Relaxed surfaces of Cs2RbBi2Ta3O12 (P21/m)

Miller indices refer to the conventional cell with roughly a = 13.0 Å, b = 7.5 Å, c = 8.4 Å, beta = 108.6°. A slab's termination, or an adsorbate's site, needn't be the most stable one. Unless it was free, the lattice is the bulk crystal's, which may come from another functional.

A (10-1) slab (8 Bi, 8 Cs, 48 O, 4 Rb and 12 Ta atoms), relaxed in r2SCAN+rVV10 with the first 45 atoms held:
80
Lattice="7.4742 0 0 0 13.0503 0 0 0 34.4636" pbc="T T F"
O 0.338 9.418 13.176
O 3.399 9.418 13.176
Ta 1.869 0.039 13.336
O 0.342 3.741 13.765
O 3.395 3.741 13.765
Rb 5.606 5.425 13.809
O 0.503 0.98 14.437
O 3.234 0.98 14.437
Bi 1.869 9.581 14.539
O 1.869 11.613 14.711
O 5.606 2.383 14.845
Cs 5.606 12.194 14.765
Ta 0 2.61 15.41
Ta 3.737 2.61 15.41
O 1.869 2.837 15.976
Cs 1.869 6.077 16.056
O 5.606 6.658 16.109
Bi 5.606 8.69 16.281
O 4.24 4.241 16.384
O 6.971 4.241 16.384
Rb 1.869 12.846 17.011
O 4.079 1.479 17.055
O 7.132 1.479 17.055
Ta 5.606 5.182 17.484
O 4.075 8.853 17.644
O 7.137 8.853 17.644
Bi 5.606 1.646 18.408
O 4.204 6.13 18.446
O 7.007 6.13 18.446
O 5.606 3.66 18.798
O 1.869 7.541 18.822
Cs 1.869 4.513 19.208
Ta 0 7.831 19.343
Ta 3.737 7.831 19.343
Cs 5.606 11.148 19.478
O 5.606 8.121 19.864
O 1.869 12.001 19.888
O 0.467 9.531 20.24
O 3.27 9.531 20.24
Bi 1.869 0.965 20.278
O 0.338 6.808 21.042
O 3.399 6.808 21.042
Ta 1.869 10.479 21.202
O 0.342 1.132 21.631
O 3.395 1.132 21.631
O 5.606 9.254 8.064
Cs 1.869 9.615 8.257
Bi 5.606 11.381 8.397
O 5.606 6.406 9.262
Ta 5.606 8.139 9.628
O 4.034 11.209 9.686
O 7.177 11.209 9.686
O 4.073 8.571 10.607
O 7.138 8.571 10.607
O 1.869 10.126 10.981
Ta 0.023 10.467 11.536
Ta 3.714 10.467 11.536
Cs 1.869 7.156 11.638
O 5.606 10.592 11.903
Cs 5.606 1.395 12.023
O 1.869 1.512 12.039
O 0.431 12.135 12.335
O 3.306 12.135 12.335
Bi 1.869 3.536 12.409
O 0.479 11.333 22.251
O 3.259 11.333 22.251
Rb 5.606 2.878 22.406
Bi 1.869 6.967 22.41
O 5.606 12.819 22.534
O 1.869 8.983 22.617
Cs 5.606 9.638 22.909
Ta 3.75 12.992 23.249
Ta 7.461 12.992 23.249
O 1.869 0.054 23.728
O 4.275 1.441 24.377
O 6.936 1.441 24.377
O 4.23 11.91 24.828
O 6.981 11.91 24.828
Rb 1.869 10.558 24.969
Bi 5.606 0.319 25.675
